Relaxed point defects in Fe14AlGe (Cmmm)

Each is one defect in a periodic cell, named by the atoms that it adds and removes. Nearby atoms may have rearranged, and its site needn't be the most stable one. Unless it was free, the lattice is the bulk crystal's, which may come from another functional.

One interstitial H atom (Al3Fe42Ge3H, net moment 108 μB), relaxed in r2SCAN with the lattice free:
49
Lattice="0 8.0508 0.1369 0 -8.1866 -8.1291 -8.9514 12.0762 0.2054" pbc="T T T"
H -2.983 -2.546 -7.644
Fe -1.483 -0.163 -6.041
Fe -4.477 3.846 -5.963
Fe -1.489 3.846 -5.963
Fe -2.983 1.827 -5.935
Fe 0.001 1.862 -5.936
Fe -5.975 5.859 -5.863
Fe -7.454 7.884 -5.902
Fe -4.483 7.887 -5.904
Fe -2.983 5.893 -5.835
Fe -8.942 9.885 -5.795
Fe -5.966 9.913 -5.799
Fe -7.463 11.91 -5.833
Fe -1.49 1.936 -3.966
Ge -2.983 3.949 -3.927
Fe -4.474 5.963 -3.891
Fe -1.492 5.963 -3.891
Al -8.947 7.978 -3.861
Ge -5.969 7.973 -3.866
Al -2.983 7.974 -3.865
Fe -7.453 9.988 -3.83
Fe -4.476 9.987 -3.829
Ge -8.948 11.998 -3.798
Al -5.97 12.003 -3.793
Fe -7.464 14.014 -3.762
Fe -1.482 0.024 -1.966
Fe -2.983 2.015 -1.999
Fe -4.473 4.041 -1.892
Fe -1.493 4.041 -1.892
Fe -5.977 6.043 -1.933
Fe -2.983 6.075 -1.931
Fe -8.94 10.068 -1.865
Fe -5.967 10.098 -1.859
Fe -7.453 8.072 -1.826
Fe -4.483 8.075 -1.829
Fe -7.464 12.097 -1.758
Fe -8.95 14.124 -1.791
Fe -1.408 6.054 0.079
Fe -2.983 8.055 0.127
Fe -7.455 10.061 0.166
Fe -4.474 10.055 0.165
Fe -1.491 10.055 0.165
Fe -2.983 12.038 0.196
Fe -8.94 12.079 0.199
Fe -5.975 12.067 0.201
Fe -7.462 14.086 0.235
Fe -4.558 14.105 0.216
Fe -8.942 16.093 0.269
Fe -5.977 16.105 0.268

One interstitial O atom (Al4Fe56Ge4O, net moment 145.7 μB), relaxed in r2SCAN with the lattice free:
65
Lattice="6.034 0 7.9823 6.034 0 -7.9823 -6.0341 8.0512 0" pbc="T T T"
Fe 0.032 6.011 -5.962
Fe 3.039 6.033 -5.951
Fe 4.528 2.008 -4.028
Ge 3.023 4.018 -4.002
Fe 1.511 6.026 -4.002
Fe 4.528 6.028 -3.977
Ge -0.015 8.043 -4.007
Fe 3.039 2.002 -2.054
Fe 6.015 2.032 -2.054
Fe -0.019 6.003 -2.054
Fe 0.032 2.024 -2.043
Fe 9.024 1.994 -2.044
Fe -1.514 4.007 -1.967
Fe 1.517 4.019 -1.969
Fe 4.52 4.028 -1.967
Fe 7.551 4.016 -1.969
Fe 2.99 6.041 -2.044
Fe -4.479 8.043 -2.016
Fe -1.502 8.043 -1.965
Fe 1.449 8.043 -2.011
Fe 4.537 8.043 -1.982
Fe -1.508 2.022 -0.011
Fe 4.527 2.025 -0.011
Fe 1.586 2.057 -0.011
Fe 7.473 2.055 -0.011
Fe -0.009 3.999 -0.011
Fe 3.031 4.037 -0.011
Fe 6.025 4.036 -0.011
Fe -4.448 5.978 -0.011
Fe -1.507 6.01 -0.011
Fe 1.438 5.98 -0.011
Fe 4.526 6.013 -0.011
Fe -5.675 8.043 -0.011
Fe -2.976 8.043 -0.011
Fe -0.038 8.043 -0.011
Fe 2.667 8.043 -0.011
O 4.533 8.043 -0.011
Fe -1.514 4.007 1.945
Fe 1.517 4.019 1.946
Fe 4.52 4.028 1.945
Fe 7.551 4.016 1.946
Fe -1.502 8.043 1.943
Fe 0.032 2.024 2.021
Fe 3.039 2.002 2.032
Fe 6.015 2.032 2.032
Fe 9.024 1.994 2.022
Fe -0.019 6.003 2.032
Fe 2.99 6.041 2.022
Fe -4.479 8.043 1.993
Fe 1.449 8.043 1.988
Fe 4.537 8.043 1.96
Fe 1.511 2.009 3.98
Fe 4.528 2.008 4.006
Fe 7.545 2.009 3.98
Al -0.001 4.018 3.98
Ge 3.023 4.018 3.98
Al 6.033 4.018 3.98
Fe 1.511 6.026 3.98
Fe 4.528 6.028 3.954
Al -3 8.043 3.99
Ge -0.015 8.043 3.984
Al 3.034 8.043 3.97
Fe 0.032 6.011 5.939
Fe 3.039 6.033 5.928
Fe 3.031 3.998 7.971

One interstitial He atom (Al4Fe56Ge4He, net moment 144.8 μB), relaxed in r2SCAN with the lattice free:
65
Lattice="5.9944 -0.012 7.9958 5.9944 0.012 -7.9958 -5.9944 8.0585 -0.012" pbc="T T T"
Fe 6.016 2.036 -5.952
Fe 0.009 6.035 -5.968
Fe 2.997 6.076 -5.962
Fe 2.997 1.99 -5.922
Al 2.997 0.008 -3.993
Ge 6.001 0.008 -3.991
Fe 4.498 2.021 -4.001
Al 0.002 4.039 -4.011
Ge 2.997 4.037 -3.992
Fe -1.495 6.057 -4.015
Fe 1.501 6.051 -4.001
Fe 4.494 6.051 -4.001
Al 2.997 8.061 -4.011
Fe 1.497 0.011 -1.959
Fe 4.497 0.011 -1.959
Fe 2.997 2.009 -2.04
Fe 5.984 2.035 -2.046
Fe 1.501 4.036 -1.961
Fe 4.493 4.036 -1.961
Fe -1.499 4.059 -1.981
Fe -0.001 6.035 -2.046
Fe 2.997 6.057 -2.04
Fe 1.496 8.051 -1.956
Fe 4.498 8.051 -1.956
He 8.992 2.378 -0.378
Fe 2.997 0.007 0
Fe -1.298 1.958 0.048
Fe 1.516 2.015 -0.006
Fe 4.478 2.015 -0.006
Fe 7.292 1.958 0.048
Fe 0.012 4.044 -0.01
Fe 2.997 4.035 -0.01
Fe 5.982 4.044 -0.01
Fe -2.997 4.163 0.01
Fe 1.494 6.037 -0.006
Fe 4.501 6.037 -0.006
Fe -4.498 6.063 -0.009
Fe -1.497 6.063 -0.009
Fe -5.961 8.033 -0.007
Fe -0.033 8.033 -0.007
Fe 2.997 8.002 0.006
Fe 1.503 4.033 1.94
Fe 4.491 4.033 1.94
Fe 1.489 8.043 1.949
Fe 4.506 8.043 1.949
Fe 1.501 -0.003 1.963
Fe 4.493 -0.003 1.963
Fe 2.997 2.003 2.02
Fe 5.973 2.024 2.044
Fe -1.508 4.025 1.951
Fe 7.502 4.025 1.951
Fe -0.009 6.023 2.028
Fe 2.997 6.049 2.027
Ge 5.988 -0.004 4.005
Fe 1.498 2.013 3.976
Fe 4.497 2.013 3.976
Fe 7.491 2.009 3.995
Al -0.002 4.027 3.985
Ge 2.997 4.034 3.97
Fe 1.495 6.045 3.981
Fe 2.997 1.961 5.831
Fe 0.001 6.023 5.95
Fe 2.997 6.066 5.942
Fe 6.004 2.023 5.95
Fe 1.499 4.047 6.015

One interstitial N atom (Al4Fe56Ge4N, net moment 143.7 μB), relaxed in r2SCAN with the lattice free:
65
Lattice="6.0265 0 7.9572 6.0265 0 -7.9572 -6.0265 8.0379 0" pbc="T T T"
Fe 7.493 0.001 -6.015
Fe 3.014 2.004 -5.929
Fe 6.026 2.015 -5.933
Fe 4.527 1.996 -3.975
Fe 7.528 1.996 -3.977
Al 0.001 4.016 -3.976
Ge 3.014 3.993 -4
Al 6.027 4.016 -3.976
Fe 1.535 6.014 -4.031
Ge 0.001 8.013 -3.976
Fe -1.534 6.014 -3.922
Al -3.012 8.031 -3.947
Fe 7.552 0.008 -1.961
Fe 10.529 0.008 -1.961
Fe 3.014 1.968 -2.021
Fe 6.028 2.015 -2.019
Fe 1.537 3.993 -1.96
Fe 4.491 3.993 -1.96
Fe -3.012 6.033 -1.97
Fe 0.067 6.006 -2.048
Fe 3.014 6.034 -2.04
Fe 5.961 6.006 -2.048
Fe 1.467 0.001 -1.937
Fe 4.561 0.001 -1.937
Fe -1.48 4.003 -1.939
Fe 7.508 4.003 -1.939
Fe 6.098 0.026 0.003
Fe 9.04 0.013 0.003
Fe 11.983 0.026 0.003
Fe -1.523 2.033 0.003
Fe 1.522 1.97 0.003
Fe 4.506 1.97 0.003
Fe 7.551 2.033 0.003
Fe 0.071 3.975 0.003
Fe 3.014 3.99 0.003
Fe 5.957 3.975 0.003
Fe -3.012 4.064 0.003
N -3.012 6.026 0.002
Fe -1.198 6.02 0.003
Fe 1.547 6.02 0.003
Fe 4.481 6.02 0.003
Fe 7.226 6.02 0.003
Fe -3.013 7.984 0.002
Fe 4.561 0.001 1.942
Fe -1.48 4.003 1.944
Fe 7.508 4.003 1.944
Fe 7.552 0.008 1.966
Fe 10.529 0.008 1.966
Fe 3.014 1.968 2.026
Fe 6.028 2.015 2.024
Fe 1.537 3.993 1.965
Fe 4.491 3.993 1.965
Fe -3.012 6.033 1.975
Fe 3.014 6.034 2.045
Fe 0.067 6.006 2.053
Fe 5.961 6.006 2.053
Fe -1.534 6.014 3.927
Fe 4.527 1.996 3.98
Fe 7.528 1.996 3.982
Ge 3.014 3.993 4.005
Fe 1.535 6.014 4.036
Al -3.013 8.031 3.952
Ge 0.001 8.013 3.981
Fe 3.014 2.004 5.934
Fe 6.026 2.015 5.938

One interstitial C atom (Al4CFe56Ge4, net moment 142.9 μB), relaxed in r2SCAN with the lattice free:
65
Lattice="6.027 0 7.9535 6.027 0 -7.9535 -6.027 8.0341 0" pbc="T T T"
Fe 1.54 4.025 -5.99
Fe 4.494 4.025 -5.99
Fe 1.472 8.02 -6.018
Fe 3.017 1.984 -5.906
Fe 5.963 2.012 -5.902
Fe 0.003 6.002 -5.928
Fe 3.017 6.051 -5.93
Ge 6.03 0 -3.974
Al 6.03 4.002 -3.974
Fe -1.501 6.017 -3.973
Fe 1.507 6.017 -3.975
Fe 1.531 2.001 -3.92
Fe 4.503 2.001 -3.92
Ge 3.017 4.016 -3.948
Al -3.01 8.021 -3.942
Fe 3.017 1.988 -1.972
Fe 6.097 2.012 -2.046
Fe -1.533 4.025 -1.959
Fe 0.004 6.002 -2.02
Fe 3.017 6.008 -2.021
Fe -3.01 6.051 -2.019
Fe 1.53 8.006 -1.96
Fe 4.504 8.006 -1.96
Fe 1.484 4.009 -1.933
Fe 4.55 4.009 -1.933
Fe -1.465 8.02 -1.93
Fe 3.017 0.034 0.003
Fe 1.201 2 0.003
C 3.017 1.991 0.003
Fe 4.833 2 0.003
Fe 7.582 1.998 0.003
Fe 10.506 1.998 0.003
Fe -3.01 4.028 0.003
Fe -0.069 4.042 0.003
Fe 3.017 3.956 0.003
Fe 6.103 4.042 0.003
Fe -4.506 6.046 0.003
Fe -1.514 6.046 0.003
Fe 1.523 5.983 0.003
Fe 4.51 5.983 0.003
Fe 0.077 7.99 0.003
Fe 3.017 8 0.003
Fe 5.957 7.99 0.003
Fe 1.484 4.009 1.938
Fe 4.55 4.009 1.938
Fe -1.465 8.02 1.935
Fe 3.017 1.988 1.977
Fe 0.004 6.002 2.025
Fe 3.017 6.008 2.026
Fe 1.53 8.006 1.965
Fe 4.504 8.006 1.965
Fe 6.097 2.012 2.051
Fe 1.531 2.001 3.925
Fe 4.503 2.001 3.925
Al -3.01 8.021 3.947
Ge 6.03 0 3.979
Ge 3.017 4.016 3.953
Al 6.03 4.002 3.979
Fe -1.501 6.017 3.978
Fe 1.507 6.017 3.98
Fe 3.017 1.984 5.911
Fe 5.963 2.012 5.907
Fe 0.003 6.002 5.933
Fe 1.54 4.025 5.995
Fe 1.472 8.02 6.023

One interstitial B atom (Al4BFe56Ge4, net moment 143 μB), relaxed in r2SCAN with the lattice free:
65
Lattice="6.0391 0 7.9562 6.0391 0 -7.9562 -6.0391 8.0333 0" pbc="T T T"
Fe 4.512 2.031 -7.953
Fe 3.012 4.027 -7.953
Fe 1.468 8.024 -6.029
Fe 3.012 2.013 -5.929
Fe 6.032 2.018 -5.927
Fe 3.012 6.029 -5.945
Fe 4.523 2.003 -3.974
Fe 7.54 2.003 -3.976
Ge 3.012 4.007 -4.009
Al 6.031 4.015 -3.975
Fe 1.516 6.02 -4.023
Ge -0.008 8.024 -3.975
Fe -1.532 6.02 -3.928
Al -3.027 8.031 -3.941
Fe 0.067 6.008 -2.054
Fe 5.957 6.008 -2.054
Fe 7.563 0.016 -1.963
Fe 10.538 0.016 -1.963
Fe 3.012 1.968 -2.021
Fe 6.031 2.018 -2.023
Fe 1.536 3.993 -1.963
Fe 4.487 3.993 -1.963
Fe 3.012 6.036 -2.043
Fe -1.492 4.017 -1.923
Fe 7.515 4.017 -1.923
Fe -4.571 8.024 -1.922
Fe -1.484 8.024 -1.922
Fe 6.114 0.038 0.003
Fe 9.051 0.021 0.003
Fe 11.988 0.038 0.003
Fe 1.509 1.978 0.003
Fe 4.514 1.978 0.003
Fe 7.55 2.031 0.003
Fe 0.075 3.969 0.003
Fe 3.012 3.99 0.003
Fe 5.948 3.969 0.003
B -3.027 6.026 0.003
Fe -1.155 6.018 0.003
Fe 1.554 6.022 0.003
Fe 4.47 6.022 0.003
Fe 7.178 6.018 0.003
Fe -3.028 8.019 0.003
Fe -1.492 4.017 1.929
Fe 7.515 4.017 1.929
Fe -1.484 8.024 1.927
Fe 7.563 0.016 1.969
Fe 10.538 0.016 1.969
Fe 3.012 1.968 2.027
Fe 6.031 2.018 2.029
Fe 1.536 3.993 1.969
Fe 4.487 3.993 1.969
Fe 3.012 6.036 2.049
Fe 0.067 6.008 2.06
Fe 5.957 6.008 2.06
Fe -1.532 6.02 3.934
Al -3.028 8.031 3.947
Fe 4.523 2.003 3.98
Fe 7.54 2.003 3.982
Ge 3.012 4.007 4.015
Al 6.031 4.015 3.981
Fe 1.516 6.02 4.029
Ge -0.008 8.024 3.981
Fe 3.012 2.013 5.935
Fe 6.032 2.018 5.933
Fe 3.012 6.029 5.951

One interstitial Cl atom (Al4ClFe56Ge4, net moment 145.1 μB), relaxed in r2SCAN with the lattice free:
65
Lattice="6.0368 0.1374 8.0491 6.0368 -0.1374 -8.0491 -6.0368 8.0975 0.1373" pbc="T T T"
Fe 4.494 3.899 -5.991
Fe 5.946 1.873 -5.913
Fe 3.022 5.922 -5.884
Fe 1.458 7.892 -5.93
Ge 6.035 -0.066 -4.005
Fe 1.527 1.951 -3.96
Fe 4.517 1.951 -3.96
Ge 3.022 3.995 -3.941
Fe 1.498 5.999 -3.92
Al -3.015 8.019 -3.852
Al 3.022 8.009 -3.899
Fe 3.022 2.026 -2.114
Fe 6.136 2.046 -2.061
Fe 1.468 -0.015 -1.954
Fe 4.576 -0.015 -1.954
Fe 7.576 -0.009 -1.98
Fe 10.541 -0.009 -1.98
Fe 3.022 6.096 -1.955
Fe -1.544 4.083 -1.927
Fe 1.469 4.09 -1.91
Fe 4.575 4.09 -1.91
Fe -3.015 6.105 -1.945
Fe -0.004 6.073 -1.942
Fe 0.961 2.013 0.038
Cl 3.022 2.016 0.033
Fe 5.083 2.014 0.038
Fe 7.616 2.013 0.037
Fe 10.501 2.013 0.037
Fe -3.015 4.06 0.068
Fe -0.101 4.109 0.068
Fe 6.145 4.109 0.068
Fe 3.022 4.151 0.062
Fe 1.525 6.048 0.101
Fe 4.519 6.048 0.101
Fe -4.512 6.073 0.108
Fe -1.518 6.073 0.108
Fe -3.015 7.975 0.147
Fe 0.105 8.013 0.145
Fe 5.939 8.013 0.145
Fe 3.022 8.063 0.143
Fe 1.476 4.037 2.029
Fe 4.568 4.038 2.029
Fe 6.135 2.011 2.136
Fe 9.059 1.977 2.092
Fe 7.586 4.037 2.058
Fe -1.451 8.029 2.119
Fe 1.539 8.043 2.138
Fe 4.504 8.043 2.138
Fe 3.022 1.97 2.181
Fe 0.01 6.02 2.151
Fe 3.022 6.05 2.154
Fe 6.034 6.02 2.151
Ge 6.046 0.071 4.044
Fe 1.529 2.086 4.031
Fe 4.515 2.086 4.031
Al 0.01 4.103 4.084
Ge 3.022 4.123 4.063
Al 6.034 4.103 4.084
Fe -1.492 6.136 4.13
Fe 1.513 6.137 4.127
Fe 4.53 6.137 4.127
Fe 3.022 2.158 6.03
Fe 5.944 2.183 5.988
Fe 1.551 4.22 6.123
Fe 0.011 6.211 6.107

One interstitial F atom (Al4FFe56Ge4, net moment 146.1 μB), relaxed in r2SCAN with the lattice free:
65
Lattice="5.9503 -0.1777 8.0704 5.954 0.1759 -8.0678 5.9535 8.1183 -0.1722" pbc="T T T"
Fe 8.942 2.452 -6.302
Fe 11.929 6.267 -6.176
Ge 8.941 4.212 -4.18
Fe 10.437 6.206 -4.177
Ge 11.962 8.189 -4.187
Fe 4.501 2.104 -4.09
Fe 7.405 2.195 -3.966
Fe 10.476 2.194 -3.966
Al 14.894 7.917 -3.826
Fe 5.966 6.047 -2.192
Fe 11.916 6.046 -2.191
Fe 8.941 6.073 -2.205
Fe 7.456 8.085 -2.174
Fe 10.427 8.085 -2.173
Fe 2.988 1.994 -2.121
Fe 5.948 2.021 -2.071
Fe 4.475 4.032 -2.09
Fe 7.459 4.029 -2.096
Fe 10.422 4.029 -2.095
Fe 13.345 8.104 -2.065
Fe 8.94 1.977 -1.991
Fe 7.46 6.069 -0.162
Fe 10.421 6.068 -0.162
Fe 5.969 8.106 -0.184
Fe 8.941 8.104 -0.223
Fe 11.912 8.105 -0.182
Fe 4.488 2.035 -0.092
Fe 8.94 4.044 -0.109
Fe 5.968 4.064 -0.115
Fe 11.913 4.063 -0.114
Fe 4.485 6.087 -0.138
Fe 13.396 6.085 -0.136
Fe 14.893 8.11 -0.146
Fe 7.439 2.03 -0.018
Fe 10.44 2.03 -0.017
Fe 7.41 8.072 1.709
Fe 10.47 8.071 1.71
Fe 7.455 4.047 1.865
Fe 10.424 4.046 1.866
Fe 4.5 4.138 1.854
Fe 13.38 4.136 1.856
Fe 8.94 6.048 1.884
Fe 11.905 6.09 1.893
Fe 14.892 6.15 1.904
Fe 7.419 0.022 1.979
Fe 10.459 0.022 1.98
Fe 8.939 2.014 2.005
Fe 5.943 2.071 1.993
Fe 11.936 2.071 1.994
F 2.984 0.822 3.131
Ge 8.939 3.935 3.931
Al 5.965 3.993 3.921
Al 11.913 3.992 3.922
Fe 7.442 5.945 3.863
Fe 10.437 5.944 3.864
Fe 13.396 6.029 3.893
Ge 11.872 8.012 3.881
Al 8.938 -0.077 4.009
Fe 7.427 1.927 3.979
Fe 8.939 5.867 5.92
Fe 5.978 1.845 5.998
Fe 7.452 3.854 5.98
Fe 10.488 7.928 6.004
Fe 8.938 3.912 7.939
Fe 7.437 1.857 7.978
